Relaxed crystal structures

KV2Te3 (P21/m), relaxed in r2SCAN+rVV10:
{"group": "P2_1/m", "cell": {"a": 8.637, "b": 4.416, "c": 9.9, "beta": 113.57}, "sites": [["K", "2e", 0.0127, 0.25, 0.2645], ["V", "2e", 0.4584, 0.25, 0.1441], ["V", "2e", 0.4894, 0.25, 0.6287], ["Te", "2e", 0.324, 0.25, 0.8354], ["Te", "2e", 0.6879, 0.25, 0.4656], ["Te", "2e", 0.7659, 0.25, 0.8705]]}

TlV2Te4 (C2/m), relaxed in r2SCAN+rVV10:
{"group": "C2/m", "cell": {"a": 16.493, "b": 3.895, "c": 6.612, "beta": 106.6}, "sites": [["Tl", "2a", 0, 0, 0], ["V", "4i", 0.2553, 0, 0.2983], ["Te", "4i", 0.1357, 0, 0.4994], ["Te", "4i", 0.336, 0, 0.9811]]}

Ni2VTe3 (P21/m), relaxed in r2SCAN+rVV10:
{"group": "P2_1/m", "cell": {"a": 7.442, "b": 3.711, "c": 10.079, "beta": 108.23}, "sites": [["Ni", "2e", 0.0438, 0.25, 0.4354], ["Ni", "2e", 0.5917, 0.25, 0.0874], ["V", "2e", 0.2058, 0.25, 0.6997], ["Te", "2e", 0.5719, 0.25, 0.8319], ["Te", "2e", 0.7223, 0.25, 0.4915], ["Te", "2e", 0.9456, 0.25, 0.1724]]}

Ni2VTe3 (P63/mmc), relaxed in r2SCAN+rVV10:
{"group": "P6_3/mmc", "cell": {"a": 4.007, "c": 17.209}, "sites": [["V", "2a", 0, 0, 0], ["Ni", "4e", 0, 0, 0.1707], ["Te", "4f", "1/3", "2/3", 0.0899], ["Te", "2d", "1/3", "2/3", 0.75]]}

CuV2Te4 (Pm), relaxed in r2SCAN+rVV10:
{"group": "Pm", "cell": {"a": 6.628, "b": 3.928, "c": 6.95, "beta": 107.82}, "sites": [["Cu", "1a", 0, 0, 0], ["V", "1a", 0.189, 0, 0.4148], ["V", "1b", 0.6035, 0.5, 0.405], ["Te", "1a", 0.4058, 0, 0.1444], ["Te", "1a", 0.8814, 0, 0.6198], ["Te", "1b", 0.393, 0.5, 0.67], ["Te", "1b", 0.8973, 0.5, 0.1856]]}

CuV2Te4 (C2/m), relaxed in r2SCAN+rVV10:
{"group": "C2/m", "cell": {"a": 14.069, "b": 3.949, "c": 6.676, "beta": 118.59}, "sites": [["Cu", "2a", 0, 0, 0], ["V", "4i", 0.2535, 0, 0.212], ["Te", "4i", 0.1106, 0, 0.7704], ["Te", "4i", 0.3611, 0, 0.6958]]}

KV2Te3 (R-3m), relaxed in r2SCAN+rVV10:
{"group": "R-3m", "cell": {"a": 4.091, "c": 34.037}, "sites": [["K", "3b", 0, 0, 0.5], ["V", "6c", 0, 0, 0.3832], ["Te", "3a", 0, 0, 0], ["Te", "6c", 0, 0, 0.2409]]}
